Relaxed structures: I4/mcm Mo5Si3(101) on P4/ncc Sr3SiO5(110)

2 cells of Mo5Si3(101) on 1 of Sr3SiO5(110), with [010] along [1-10]; the film is strained by +1.3% and −0.2% in the plane and −0.3% along its normal. The learned potential PET-MAD placed the film on the substrate, for up to three pairs of terminations. DFT then relaxed up to 6 Å on each side of the interface, with the rest of the substrate held and the rest of the film rigid, and the same atoms of each slab alone.

The slab of P4/ncc Sr3SiO5(110) alone (80 O, 16 Si and 48 Sr atoms), relaxed in r2SCAN+rVV10:
144
Lattice="9.7616 0 0 0 10.7872 0 0 0 33.6" pbc="T T F"
O 6.823 2.917 7.182
O 7.824 8.396 7.172
Sr 7.28 5.255 7.358
Sr 7.367 10.729 7.351
Sr 4.749 2.405 7.682
Sr 0.114 7.836 7.68
O 9.662 4.803 8.004
O 4.971 10.264 7.984
O 9.488 0.909 8.2
O 5.175 6.287 8.185
O 3.806 4.108 9.213
O 1.08 9.508 9.227
Sr 7.974 2.668 9.422
Sr 6.672 8.075 9.386
Si 4.853 0.073 9.48
Si 4.896 5.316 9.451
Si 0.02 5.46 9.474
Si 9.753 10.717 9.463
O 6.092 1.139 9.615
Sr 1.767 2.731 9.56
O 8.55 6.54 9.568
Sr 3.108 8.113 9.561
O 3.524 0.998 9.72
O 1.353 6.383 9.701
O 6.298 4.517 9.802
O 8.35 9.922 9.811
O 9.683 4.288 10.607
O 4.945 9.66 10.583
O 0.391 0.925 10.711
O 4.489 6.309 10.698
Sr 4.915 2.737 11.274
Sr 9.722 8.127 11.272
Sr 2.449 0.073 11.926
O 7.398 2.451 11.945
O 2.43 2.983 11.9
Sr 7.368 5.364 11.902
Sr 2.429 5.469 11.925
O 7.244 7.842 11.937
O 2.448 8.368 11.899
Sr 7.269 10.756 11.902
Sr 0 2.697 12.537
Sr 4.881 8.09 12.537
O 4.632 0.995 13.073
O 5.129 4.399 13.073
O 0.248 6.388 13.073
O 9.513 9.792 13.073
O 1.274 0.995 14.098
O 8.488 4.399 14.098
O 3.607 6.388 14.098
O 6.154 9.792 14.098
Si 0 0 14.346
Si 4.881 0 14.346
Sr 3.071 2.697 14.346
Sr 6.69 2.697 14.346
Si 0 5.394 14.346
Si 4.881 5.394 14.346
Sr 1.81 8.09 14.346
Sr 7.952 8.09 14.346
O 8.488 0.995 14.595
O 1.274 4.399 14.595
O 6.154 6.388 14.595
O 3.607 9.792 14.595
O 5.129 0.995 15.62
O 4.632 4.399 15.62
O 9.513 6.388 15.62
O 0.248 9.792 15.62
Sr 0 2.697 16.156
Sr 4.881 8.09 16.156
Sr 7.321 0.075 16.787
O 2.44 2.415 16.787
O 7.321 2.979 16.787
Sr 2.44 5.318 16.787
Sr 7.321 5.469 16.787
O 2.44 7.809 16.787
O 7.321 8.372 16.787
Sr 2.44 10.712 16.787
Sr 4.881 2.697 17.417
Sr 0 8.09 17.417
O 9.513 0.995 17.954
O 0.248 4.399 17.954
O 5.129 6.388 17.954
O 4.632 9.792 17.954
O 6.154 0.995 18.979
O 3.607 4.399 18.979
O 8.488 6.388 18.979
O 1.274 9.792 18.979
Si 0 0 19.227
Si 4.881 0 19.227
Sr 1.81 2.697 19.227
Sr 7.952 2.697 19.227
Si 0 5.394 19.227
Si 4.881 5.394 19.227
Sr 3.071 8.09 19.227
Sr 6.69 8.09 19.227
O 3.607 0.995 19.476
O 6.154 4.399 19.476
O 1.274 6.388 19.476
O 8.488 9.792 19.476
O 0.248 0.995 20.5
O 9.513 4.399 20.5
O 4.632 6.388 20.5
O 5.129 9.792 20.5
Sr 4.882 2.723 21.008
Sr 0.021 8.149 21.065
O 2.522 2.933 21.615
Sr 7.329 5.335 21.648
Sr 7.285 10.714 21.636
Sr 2.501 0.065 21.665
O 7.306 2.407 21.677
Sr 2.373 5.431 21.676
O 7.33 7.852 21.68
O 2.378 8.357 21.671
Sr 0.026 2.655 22.299
Sr 4.818 8.066 22.304
O 5.266 4.451 22.845
O 4.761 1.04 22.871
O 9.359 9.915 22.904
O 0.049 6.577 23.049
O 1.431 0.9 23.789
O 8.406 4.396 23.841
O 3.497 6.256 23.765
O 1.224 4.287 23.864
O 6.23 9.837 23.934
Sr 6.625 2.641 24.003
Sr 7.977 8.101 23.989
Sr 3.11 2.758 24.083
Si 9.736 5.321 24.091
Si 4.896 5.454 24.098
O 3.679 9.646 24.132
Si 4.889 10.757 24.105
Si 0.027 0.106 24.155
O 5.995 6.66 24.303
Sr 1.801 8.099 24.268
O 8.704 1.319 24.406
O 4.67 4.474 25.368
O 0.333 9.928 25.424
O 4.766 0.822 25.476
O 0.104 5.798 25.634
Sr 9.58 3.069 25.899
Sr 4.987 8.27 25.87
Sr 2.417 0.282 26.181
Sr 2.518 5.343 26.235
O 1.935 2.618 26.371
O 2.964 7.678 26.428

The strained slab of I4/mcm Mo5Si3(101) alone (60 Mo and 36 Si atoms), relaxed in r2SCAN+rVV10:
96
Lattice="9.7616 0 0 0 10.7872 0 0 0 25.6" pbc="T T F"
Mo 5.826 1.434 6.795
Mo 0.945 6.827 6.795
Mo 1.26 2.673 7.295
Mo 6.141 8.066 7.295
Si 7.007 3.554 7.408
Si 2.126 8.948 7.408
Si 3.483 1.45 7.513
Si 8.363 6.844 7.513
Mo 8.583 1.609 7.671
Mo 3.702 7.003 7.671
Mo 4.45 3.853 7.834
Mo 9.33 9.246 7.834
Si 2.153 4.929 7.924
Si 7.033 10.323 7.923
Mo 9.373 4.48 8.007
Mo 4.492 9.874 8.007
Mo 1.424 0.294 8.566
Mo 6.304 5.687 8.566
Mo 5.858 1.602 9.216
Mo 0.977 6.995 9.216
Si 0.357 2.394 9.651
Si 5.237 7.788 9.651
Mo 2.866 2.885 9.806
Mo 7.747 8.278 9.806
Si 3.619 0.428 9.925
Mo 8.485 0.447 9.874
Mo 3.604 5.84 9.874
Si 8.5 5.822 9.925
Mo 7.742 3.332 10.09
Mo 2.861 8.725 10.09
Si 5.245 3.84 10.312
Si 0.364 9.234 10.312
Mo 0.933 4.593 10.703
Mo 5.814 9.987 10.703
Mo 1.425 0.508 11.384
Mo 6.306 5.902 11.384
Si 6.874 1.285 11.766
Si 1.993 6.678 11.766
Mo 4.366 1.788 11.999
Mo 9.247 7.182 11.999
Mo 3.622 4.705 12.112
Si 8.5 4.707 12.111
Si 3.619 10.101 12.111
Mo 8.503 10.099 12.112
Mo 9.244 2.23 12.222
Mo 4.363 7.624 12.222
Si 1.96 2.71 12.477
Si 6.841 8.103 12.477
Mo 6.313 3.496 12.866
Mo 1.432 8.889 12.866
Mo 0.928 4.813 13.535
Mo 5.809 10.206 13.535
Si 0.402 0.207 13.922
Si 5.283 5.601 13.922
Mo 2.877 0.698 14.184
Mo 7.758 6.091 14.184
Mo 3.626 3.605 14.269
Si 8.497 3.593 14.265
Si 3.616 8.987 14.265
Mo 8.507 8.998 14.269
Mo 7.755 1.118 14.387
Mo 2.874 6.511 14.387
Si 5.286 1.623 14.624
Si 0.405 7.017 14.624
Mo 0.941 2.417 15.055
Mo 5.821 7.811 15.055
Mo 6.324 3.728 15.706
Mo 1.443 9.122 15.706
Si 1.972 4.522 16.093
Si 6.853 9.915 16.093
Mo 9.249 4.975 16.28
Mo 4.368 10.369 16.28
Si 8.491 2.456 16.421
Si 3.61 7.849 16.421
Mo 9.236 0.023 16.545
Mo 3.675 2.473 16.466
Mo 4.355 5.417 16.545
Mo 8.556 7.866 16.466
Si 1.969 0.533 16.863
Si 6.85 5.927 16.863
Mo 6.313 1.347 17.254
Mo 1.432 6.74 17.254
Mo 0.88 2.661 17.759
Mo 5.761 8.055 17.759
Si 5.343 3.492 18.272
Mo 7.907 3.938 18.29
Si 0.462 8.885 18.272
Mo 3.027 9.331 18.29
Mo 2.938 4.377 18.499
Mo 7.819 9.771 18.499
Mo 3.658 1.386 18.572
Mo 8.539 6.779 18.572
Si 8.528 1.425 18.68
Si 3.648 6.819 18.68
Si 0.445 4.931 18.815
Si 5.325 10.325 18.815

The interface (60 Mo, 80 O, 52 Si and 48 Sr atoms), relaxed in r2SCAN+rVV10:
240
Lattice="9.7616 0 0 0 10.7872 0 0 0 46.08" pbc="T T F"
O 6.823 2.917 6.613
O 7.824 8.396 6.603
Sr 7.28 5.255 6.789
Sr 7.367 10.729 6.782
Sr 4.749 2.405 7.113
Sr 0.114 7.836 7.112
O 9.662 4.803 7.435
O 4.971 10.264 7.415
O 9.488 0.909 7.631
O 5.175 6.287 7.616
O 3.806 4.108 8.645
O 1.08 9.508 8.658
Sr 6.672 8.075 8.817
Si 4.853 0.073 8.912
Sr 7.974 2.668 8.853
Si 4.896 5.316 8.882
Si 0.02 5.46 8.905
Si 9.753 10.717 8.894
O 6.092 1.139 9.046
Sr 1.767 2.731 8.991
O 8.55 6.54 8.999
Sr 3.108 8.113 8.992
O 1.353 6.383 9.132
O 3.524 0.998 9.151
O 6.298 4.517 9.233
O 8.35 9.922 9.242
O 9.683 4.288 10.038
O 4.945 9.66 10.015
O 0.391 0.925 10.142
O 4.489 6.309 10.129
Sr 4.915 2.737 10.705
Sr 9.722 8.127 10.704
O 2.43 2.983 11.331
Sr 7.368 5.364 11.333
O 2.448 8.368 11.33
Sr 7.269 10.756 11.333
Sr 2.449 0.073 11.358
O 7.398 2.451 11.376
Sr 2.429 5.469 11.356
O 7.244 7.842 11.368
Sr 0 2.697 11.968
Sr 4.881 8.09 11.968
O 4.632 0.995 12.504
O 5.129 4.399 12.504
O 0.248 6.388 12.504
O 9.513 9.792 12.504
O 1.274 0.995 13.529
O 8.488 4.399 13.529
O 3.607 6.388 13.529
O 6.154 9.792 13.529
Si 0 0 13.777
Si 4.881 0 13.777
Sr 3.071 2.697 13.777
Sr 6.69 2.697 13.777
Si 0 5.394 13.777
Si 4.881 5.394 13.777
Sr 1.81 8.09 13.777
Sr 7.952 8.09 13.777
O 8.488 0.995 14.026
O 1.274 4.399 14.026
O 6.154 6.388 14.026
O 3.607 9.792 14.026
O 5.129 0.995 15.051
O 4.632 4.399 15.051
O 9.513 6.388 15.051
O 0.248 9.792 15.051
Sr 0 2.697 15.587
Sr 4.881 8.09 15.587
Sr 7.321 0.075 16.218
O 2.44 2.415 16.218
O 7.321 2.979 16.218
Sr 2.44 5.318 16.218
Sr 7.321 5.469 16.218
O 2.44 7.809 16.218
O 7.321 8.372 16.218
Sr 2.44 10.712 16.218
Sr 4.881 2.697 16.849
Sr 0 8.09 16.849
O 9.513 0.995 17.385
O 0.248 4.399 17.385
O 5.129 6.388 17.385
O 4.632 9.792 17.385
O 6.154 0.995 18.41
O 3.607 4.399 18.41
O 8.488 6.388 18.41
O 1.274 9.792 18.41
Si 0 0 18.658
Si 4.881 0 18.658
Sr 1.81 2.697 18.658
Sr 7.952 2.697 18.658
Si 0 5.394 18.658
Si 4.881 5.394 18.658
Sr 3.071 8.09 18.658
Sr 6.69 8.09 18.658
O 3.607 0.995 18.907
O 6.154 4.399 18.907
O 1.274 6.388 18.907
O 8.488 9.792 18.907
O 0.248 0.995 19.932
O 9.513 4.399 19.932
O 4.632 6.388 19.932
O 5.129 9.792 19.932
Sr 4.885 2.736 20.447
Sr 9.735 8.103 20.429
Sr 2.488 0.061 21.071
O 7.303 2.491 21.137
O 2.491 2.977 21.085
Sr 2.41 5.469 21.077
O 7.343 7.838 21.129
O 2.377 8.347 21.064
Sr 7.304 10.734 21.117
Sr 7.336 5.324 21.153
Sr 0.032 2.697 21.73
Sr 4.88 8.073 21.733
O 4.81 0.961 22.161
O 0.123 6.314 22.17
O 9.466 9.824 22.257
O 5.126 4.42 22.364
O 1.39 0.95 23.235
O 3.478 6.406 23.281
O 8.45 4.405 23.437
Sr 1.725 8.128 23.445
O 6.223 9.791 23.382
Si 0.019 0.062 23.505
Sr 6.607 2.647 23.515
Sr 3.175 2.748 23.527
Si 0.013 5.376 23.51
Sr 8.062 8.059 23.544
O 3.674 9.656 23.524
Si 4.9 10.759 23.462
Si 4.822 5.486 23.589
O 8.619 1.21 23.657
O 1.234 4.279 23.663
O 6.019 6.606 23.685
O 4.752 0.96 24.726
O 0.152 6.436 24.724
O 0.299 9.869 24.759
O 4.477 4.583 24.883
Sr 9.604 2.827 25.25
Sr 5.101 8.26 25.264
Sr 2.479 10.704 25.533
Sr 2.326 5.571 25.72
O 2.152 2.425 25.838
O 2.814 8.145 26.084
Mo 2.215 2.374 27.69
Si 2.891 8.387 27.78
Mo 7.253 7.723 28.024
Si 7.778 3.002 28.1
Si 9.439 6.431 28.072
Si 4.51 1.161 28.19
Mo 9.567 1.202 28.276
Mo 4.695 6.569 28.345
Si 7.738 10.145 28.307
Mo 5.272 3.636 28.388
Mo 0.255 8.951 28.397
Mo 0.392 4.046 28.635
Mo 5.246 9.425 28.621
Si 2.915 4.587 28.72
Mo 2.367 10.694 29.047
Mo 7.289 5.303 29.115
Mo 1.835 6.714 29.599
Mo 6.681 1.212 29.702
Si 1.284 2.002 30.218
Si 6.177 7.422 30.264
Mo 9.374 0.047 30.391
Mo 3.767 2.525 30.405
Mo 8.669 7.923 30.414
Si 4.512 0.096 30.485
Mo 4.547 5.483 30.46
Si 9.445 5.501 30.498
Mo 8.644 2.955 30.647
Mo 3.78 8.366 30.633
Si 6.163 3.463 30.838
Si 1.293 8.871 30.837
Mo 1.859 4.259 31.251
Mo 6.759 9.642 31.256
Mo 2.361 0.132 31.906
Mo 7.249 5.521 31.936
Si 7.798 0.946 32.27
Si 2.91 6.343 32.256
Mo 5.327 1.44 32.55
Mo 0.45 6.83 32.562
Mo 9.419 9.743 32.649
Mo 4.543 4.346 32.667
Si 9.443 4.351 32.658
Si 4.561 9.744 32.656
Mo 0.411 1.851 32.765
Mo 5.284 7.244 32.778
Si 2.891 2.348 33.027
Si 7.771 7.742 33.027
Mo 7.243 3.134 33.416
Mo 2.363 8.528 33.416
Mo 1.858 4.451 34.085
Mo 6.739 9.845 34.085
Si 6.213 5.24 34.471
Si 1.333 10.633 34.471
Mo 3.809 0.326 34.727
Mo 8.69 5.719 34.727
Mo 4.564 3.237 34.827
Si 9.429 3.222 34.811
Si 4.548 8.616 34.811
Mo 9.445 8.631 34.827
Mo 8.682 0.748 34.943
Mo 3.801 6.141 34.943
Si 6.2 1.242 35.2
Si 1.32 6.636 35.2
Mo 1.872 2.053 35.6
Mo 6.753 7.447 35.6
Mo 7.253 3.333 36.219
Mo 2.372 8.726 36.219
Si 2.909 4.156 36.635
Si 7.79 9.55 36.635
Mo 0.402 4.623 36.827
Mo 5.283 10.017 36.827
Si 9.435 2.096 36.977
Si 4.554 7.489 36.977
Mo 4.576 2.135 37.054
Mo 5.306 5.053 37.127
Mo 9.457 7.528 37.054
Mo 0.425 10.446 37.127
Si 2.913 0.178 37.25
Si 7.794 5.572 37.25
Mo 7.256 0.96 37.817
Mo 2.375 6.354 37.817
Mo 1.813 2.286 38.393
Mo 6.694 7.679 38.393
Mo 8.704 3.576 38.824
Mo 3.823 8.97 38.824
Si 6.18 2.95 38.982
Si 1.299 8.343 38.982
Mo 3.866 4.059 39.091
Mo 8.747 9.453 39.091
Mo 4.41 0.987 39.2
Mo 9.29 6.381 39.2
Si 9.378 1.123 39.335
Si 4.497 6.517 39.335
Si 1.292 4.584 39.357
Si 6.173 9.977 39.357
Mo 6.758 5.338 39.557
Mo 1.877 10.732 39.557

The strained slab of I4/mcm Mo5Si3(101) alone (60 Mo and 36 Si atoms), relaxed in r2SCAN+rVV10:
96
Lattice="9.7616 0 0 0 10.7872 0 0 0 25.6" pbc="T T F"
Mo 2.255 2.254 6.959
Mo 7.136 7.647 6.959
Si 4.556 1.14 7.201
Si 7.792 3.035 7.16
Si 9.436 6.534 7.201
Si 2.911 8.429 7.16
Mo 9.583 1.225 7.273
Mo 4.702 6.619 7.273
Mo 5.25 3.608 7.487
Mo 0.369 9.002 7.487
Si 2.896 4.635 7.578
Si 7.777 10.029 7.579
Mo 0.359 4.06 7.698
Mo 5.24 9.454 7.698
Mo 7.261 5.34 8.145
Mo 2.381 10.733 8.145
Mo 6.687 1.243 8.732
Mo 1.806 6.637 8.732
Si 1.25 2.043 9.274
Si 6.131 7.436 9.274
Mo 3.717 2.56 9.442
Mo 8.598 7.954 9.442
Mo 9.387 0.094 9.458
Mo 4.506 5.487 9.458
Si 4.529 0.132 9.562
Si 9.409 5.526 9.562
Mo 8.66 2.995 9.693
Mo 3.779 8.389 9.693
Si 6.15 3.473 9.912
Si 1.269 8.867 9.912
Mo 1.849 4.261 10.315
Mo 6.729 9.654 10.315
Mo 2.344 0.162 10.969
Mo 7.225 5.556 10.969
Si 7.779 0.974 11.317
Si 2.898 6.367 11.316
Mo 5.303 1.472 11.607
Mo 0.423 6.866 11.607
Mo 4.531 4.384 11.702
Si 9.43 4.382 11.718
Si 4.549 9.775 11.718
Mo 9.412 9.778 11.702
Mo 0.396 1.873 11.838
Mo 5.277 7.266 11.838
Si 2.877 2.381 12.079
Si 7.758 7.774 12.079
Mo 7.23 3.167 12.468
Mo 2.349 8.56 12.468
Mo 1.845 4.484 13.137
Mo 6.725 9.877 13.137
Si 6.2 5.272 13.524
Si 1.319 10.666 13.524
Mo 3.795 0.358 13.78
Mo 8.676 5.752 13.78
Mo 4.551 3.27 13.879
Si 9.416 3.255 13.864
Si 4.535 8.648 13.864
Mo 9.431 8.663 13.879
Mo 8.668 0.78 13.995
Mo 3.787 6.174 13.995
Si 6.187 1.274 14.253
Si 1.306 6.668 14.253
Mo 1.859 2.086 14.652
Mo 6.739 7.479 14.652
Mo 7.239 3.365 15.272
Mo 2.359 8.759 15.272
Si 2.896 4.189 15.687
Si 7.776 9.582 15.687
Mo 0.389 4.656 15.879
Mo 5.27 10.049 15.879
Si 9.421 2.128 16.03
Si 4.54 7.522 16.03
Mo 4.563 2.167 16.106
Mo 9.443 7.561 16.106
Mo 5.293 5.085 16.18
Mo 0.412 10.479 16.18
Si 2.9 0.211 16.302
Si 7.78 5.604 16.302
Mo 7.242 0.993 16.87
Mo 2.361 6.386 16.87
Mo 1.799 2.318 17.445
Mo 6.68 7.712 17.445
Mo 8.69 3.609 17.877
Mo 3.81 9.002 17.877
Si 6.167 2.982 18.034
Si 1.286 8.376 18.034
Mo 3.852 4.092 18.144
Mo 8.733 9.485 18.144
Mo 4.396 1.02 18.252
Mo 9.277 6.413 18.252
Si 9.365 1.156 18.387
Si 1.278 4.616 18.41
Si 4.484 6.55 18.387
Si 6.159 10.01 18.41
Mo 6.744 5.371 18.609
Mo 1.863 10.764 18.609

The interface (60 Mo, 80 O, 52 Si and 48 Sr atoms), relaxed in r2SCAN+rVV10:
240
Lattice="9.7616 0 0 0 10.7872 0 0 0 48" pbc="T T F"
Sr 5.077 8.151 6.973
O 7.12 8.698 7.363
O 7.098 2.834 7.505
Sr 7.771 0.193 7.654
Sr 7.636 5.139 7.81
Sr 4.956 2.614 8.143
O 5.276 6.203 8.378
O 4.321 9.67 8.573
O 0.051 0.911 8.679
O 0.006 4.439 8.712
O 6.069 0.807 9.353
O 3.73 4.256 9.549
Si 4.945 5.325 9.742
Si 4.733 10.724 9.762
Sr 8.052 2.581 9.949
Sr 1.747 2.79 9.901
O 8.455 6.396 9.949
Sr 6.831 8.172 9.889
Si 0.106 0.001 10.025
O 3.62 1.11 10.04
O 6.244 4.34 10.026
Si 9.751 5.402 10.02
Sr 2.94 8.051 10.043
O 1.29 9.719 10.208
O 8.436 10.006 10.215
O 1.313 6.277 10.333
O 4.702 6.388 10.958
O 5.005 9.794 11.083
O 0.271 1.13 11.211
O 9.517 4.33 11.248
Sr 4.853 2.706 11.7
Sr 9.745 8.091 11.679
Sr 2.423 0.048 12.3
O 7.274 2.366 12.303
O 2.456 3 12.322
Sr 7.34 5.355 12.276
Sr 2.447 5.46 12.408
O 7.282 7.873 12.355
O 2.506 8.277 12.409
Sr 7.285 10.704 12.39
Sr 0 2.697 12.973
Sr 4.881 8.09 12.973
O 4.632 0.995 13.509
O 5.129 4.399 13.509
O 0.248 6.388 13.509
O 9.513 9.792 13.509
O 1.274 0.995 14.534
O 8.488 4.399 14.534
O 3.607 6.388 14.534
O 6.154 9.792 14.534
Si 0 0 14.783
Si 4.881 0 14.783
Sr 3.071 2.697 14.783
Sr 6.69 2.697 14.783
Si 0 5.394 14.783
Si 4.881 5.394 14.783
Sr 1.81 8.09 14.783
Sr 7.952 8.09 14.783
O 8.488 0.995 15.031
O 1.274 4.399 15.031
O 6.154 6.388 15.031
O 3.607 9.792 15.031
O 5.129 0.995 16.056
O 4.632 4.399 16.056
O 9.513 6.388 16.056
O 0.248 9.792 16.056
Sr 0 2.697 16.593
Sr 4.881 8.09 16.593
Sr 7.321 0.075 17.223
O 2.44 2.415 17.223
O 7.321 2.979 17.223
Sr 2.44 5.318 17.223
Sr 7.321 5.469 17.223
O 2.44 7.809 17.223
O 7.321 8.372 17.223
Sr 2.44 10.712 17.223
Sr 4.881 2.697 17.854
Sr 0 8.09 17.854
O 9.513 0.995 18.39
O 0.248 4.399 18.39
O 5.129 6.388 18.39
O 4.632 9.792 18.39
O 6.154 0.995 19.415
O 3.607 4.399 19.415
O 8.488 6.388 19.415
O 1.274 9.792 19.415
Si 0 0 19.664
Si 4.881 0 19.664
Sr 1.81 2.697 19.664
Sr 7.952 2.697 19.664
Si 0 5.394 19.664
Si 4.881 5.394 19.664
Sr 3.071 8.09 19.664
Sr 6.69 8.09 19.664
O 3.607 0.995 19.912
O 6.154 4.399 19.912
O 1.274 6.388 19.912
O 8.488 9.792 19.912
O 0.248 0.995 20.937
O 9.513 4.399 20.937
O 4.632 6.388 20.937
O 5.129 9.792 20.937
Sr 4.882 2.701 21.411
Sr 9.739 8.078 21.465
Sr 2.459 5.457 22.012
O 2.377 8.329 22.044
Sr 2.481 0.061 22.089
O 2.42 2.996 22.112
O 7.392 7.856 22.11
Sr 7.337 10.724 22.064
O 7.324 2.455 22.166
Sr 7.295 5.32 22.195
Sr 9.759 2.692 22.785
Sr 4.875 8.088 22.792
O 4.676 1.039 23.149
O 5.047 4.295 23.224
O 0.341 6.205 23.281
O 9.471 9.82 23.395
O 1.426 0.942 24.246
O 6.232 9.945 24.169
O 3.491 6.274 24.274
O 6.118 6.426 24.327
Sr 1.798 8.116 24.34
Sr 3.122 2.727 24.445
Si 4.886 5.392 24.444
O 3.629 9.695 24.443
Si 4.857 10.774 24.408
Sr 6.561 2.575 24.502
O 8.517 4.42 24.515
Sr 7.807 8.119 24.497
Si 0.091 0.07 24.635
Si 0.069 5.396 24.676
O 8.691 1.207 24.878
O 1.244 4.316 25.15
O 4.735 0.987 25.687
O 4.693 4.446 25.754
O 0.049 6.593 25.807
O 0.455 9.811 25.855
Sr 9.332 2.97 26.484
Sr 2.82 5.584 26.71
Sr 2.831 10.585 26.711
O 1.173 1.514 27.406
O 2.656 8.092 27.561
Sr 0.185 8.198 27.59
Mo 0.845 1.416 29.191
Mo 5.561 6.787 29.363
Mo 3.205 7.776 29.353
Si 6.237 0.676 29.582
Si 3.045 2.591 29.717
Si 1.302 6.004 29.717
Si 7.819 7.932 29.741
Mo 8.097 2.43 29.766
Mo 8.538 5.435 29.914
Si 6.216 4.4 29.989
Mo 3.759 0.144 30.067
Mo 3.714 5.045 30.162
Mo 8.517 10.411 30.166
Si 1.313 9.967 30.262
Mo 0.812 3.693 30.631
Mo 5.668 9.118 30.609
Mo 5.137 2.436 31.241
Mo 0.246 7.83 31.274
Si 9.465 1.645 31.744
Si 4.543 7.06 31.69
Mo 7.822 3.605 31.929
Mo 7.018 6.509 31.921
Mo 2.961 8.993 31.879
Mo 2.174 1.181 31.953
Si 2.971 3.581 32.036
Si 7.825 8.946 32.038
Mo 7.087 0.689 32.153
Mo 2.207 6.099 32.164
Si 9.467 5.591 32.352
Si 4.606 0.212 32.451
Mo 5.167 4.844 32.765
Mo 0.261 10.238 32.791
Mo 0.789 3.535 33.443
Mo 5.662 8.898 33.457
Si 6.221 2.732 33.808
Si 1.345 8.123 33.769
Mo 3.757 2.228 34.086
Mo 8.629 7.61 34.073
Si 2.991 4.708 34.192
Mo 7.853 4.702 34.162
Mo 2.965 10.083 34.154
Si 7.864 10.095 34.192
Mo 8.592 1.817 34.301
Mo 3.719 7.205 34.303
Si 1.319 1.308 34.55
Si 6.199 6.701 34.55
Mo 5.671 0.522 34.938
Mo 0.791 5.915 34.938
Mo 5.167 4.598 35.608
Mo 0.286 9.992 35.608
Si 9.522 3.81 35.994
Si 4.642 9.204 35.994
Mo 2.992 0.419 36.35
Si 7.857 0.434 36.334
Mo 2.237 3.33 36.25
Si 2.977 5.827 36.334
Mo 7.873 5.812 36.35
Mo 7.118 8.724 36.25
Mo 7.11 2.908 36.466
Mo 2.229 8.302 36.466
Si 4.628 2.414 36.723
Si 9.509 7.808 36.723
Mo 0.3 1.603 37.123
Mo 5.181 6.996 37.123
Mo 5.681 0.323 37.742
Mo 0.8 5.717 37.742
Si 6.218 4.893 38.157
Si 1.337 10.287 38.157
Mo 3.711 4.426 38.35
Mo 8.592 9.82 38.35
Si 7.863 1.56 38.5
Si 2.982 6.954 38.5
Mo 3.004 1.521 38.576
Mo 8.615 3.997 38.65
Mo 7.885 6.915 38.576
Mo 3.734 9.391 38.65
Si 1.341 3.478 38.772
Si 6.222 8.871 38.772
Mo 5.684 2.696 39.34
Mo 0.803 8.089 39.34
Mo 0.241 1.37 39.915
Mo 5.122 6.764 39.915
Mo 7.132 0.08 40.347
Mo 2.251 5.473 40.347
Si 4.608 0.706 40.505
Si 9.489 6.1 40.505
Mo 7.175 4.99 40.614
Mo 2.294 10.384 40.614
Mo 2.838 2.669 40.722
Mo 7.718 8.062 40.722
Si 7.806 2.532 40.858
Si 4.601 4.466 40.88
Si 2.926 7.926 40.858
Si 9.482 9.859 40.88
Mo 0.305 3.711 41.079
Mo 5.186 9.105 41.079
